Relaxed crystal structures

Ca3Ga2N4 (C2/c), relaxed in HSE06:
{"group": "C2/c", "cell": {"a": 10.627, "b": 8.319, "c": 5.56, "beta": 91.2}, "sites": [["Ca", "4e", 0, 0.1012, 0.25], ["Ca", "8f", 0.1161, 0.3643, 0.5448], ["Ga", "8f", 0.203, 0.1191, 0.9052], ["N", "8f", 0.1182, 0.3247, 0.0184], ["N", "8f", 0.1581, 0.0809, 0.5684]]}

Ba4ZrN4 (P-1), relaxed in HSE06:
{"group": "P-1", "cell": {"a": 6.843, "b": 6.857, "c": 9.956, "alpha": 71.74, "beta": 79.13, "gamma": 66.01}, "sites": [["Ba", "2i", 0.2191, 0.4725, 0.1159], ["Ba", "2i", 0.2331, 0.9228, 0.3378], ["Ba", "2i", 0.2485, 0.2641, 0.5328], ["Ba", "2i", 0.2806, 0.0083, 0.9366], ["Zr", "2i", 0.2797, 0.657, 0.7418], ["N", "2i", 0.0387, 0.8203, 0.8743], ["N", "2i", 0.111, 0.679, 0.5775], ["N", "2i", 0.4506, 0.3445, 0.8724], ["N", "2i", 0.4832, 0.8344, 0.6864]]}

BaMg2Ga2N4 (Cm), relaxed in HSE06:
{"group": "Cm", "cell": {"a": 11.817, "b": 3.403, "c": 8.386, "beta": 134.78}, "sites": [["Ba", "2a", 0, 0, 0], ["Mg", "2a", 0.1778, 0, 0.5512], ["Mg", "2a", 0.637, 0, 0.8152], ["Ga", "2a", 0.3701, 0, 0.1808], ["Ga", "2a", 0.8137, 0, 0.4552], ["N", "2a", 0.2514, 0, 0.8584], ["N", "2a", 0.3974, 0, 0.628], ["N", "2a", 0.5967, 0, 0.3594], ["N", "2a", 0.7872, 0, 0.198]]}

BaMg2Ga2N4 (P4/m), relaxed in HSE06:
{"group": "P4/m", "cell": {"a": 8.393, "c": 3.397}, "sites": [["Ba", "1a", 0, 0, 0], ["Ba", "1d", 0.5, 0.5, 0.5], ["Ga", "4j", 0.2033, 0.356, 0], ["Mg", "4k", 0.3369, 0.1235, 0.5], ["N", "4j", 0.4163, 0.2355, 0], ["N", "4k", 0.1141, 0.2677, 0.5]]}

SrMg3SiN4 (I41/a), relaxed in HSE06:
{"group": "I4_1/a", "origin": 2, "cell": {"a": 11.504, "c": 13.521}, "sites": [["Sr", "16f", 0.2392, 0.0116, 0.3251], ["Mg", "16f", 0.0032, 0.3899, 0.8205], ["Mg", "16f", 0.0214, 0.4104, 0.5602], ["Mg", "16f", 0.0265, 0.4044, 0.0621], ["Si", "16f", 0.0359, 0.4272, 0.3063], ["N", "16f", 0.0437, 0.0961, 0.4168], ["N", "16f", 0.0532, 0.0767, 0.2002], ["N", "16f", 0.0804, 0.075, 0.6855], ["N", "16f", 0.0938, 0.0859, 0.9487]]}

SrMg3SiN4 (Cm), relaxed in HSE06:
{"group": "Cm", "cell": {"a": 11.846, "b": 3.286, "c": 8.269, "beta": 135.57}, "sites": [["Sr", "2a", 0, 0, 0], ["Mg", "2a", 0.1862, 0, 0.5617], ["Mg", "2a", 0.6419, 0, 0.834], ["Si", "2a", 0.3829, 0, 0.1813], ["Mg", "2a", 0.8327, 0, 0.48], ["N", "2a", 0.2668, 0, 0.8852], ["N", "2a", 0.4154, 0, 0.6843], ["N", "2a", 0.5851, 0, 0.3468], ["N", "2a", 0.8226, 0, 0.2163]]}

Ca3Ga2N4 (I41/acd), relaxed in HSE06:
{"group": "I4_1/acd", "origin": 2, "cell": {"a": 11.232, "c": 15.737}, "sites": [["Ca", "32g", 0.1638, 0.3717, 0.2362], ["Ca", "16f", 0.3871, 0.6371, 0.125], ["Ga", "32g", 0.0828, 0.1252, 0.3133], ["N", "32g", 0.2114, 0.2192, 0.3671], ["N", "16d", 0, 0.25, 0.2363], ["N", "16e", 0.169, 0, 0.25]]}
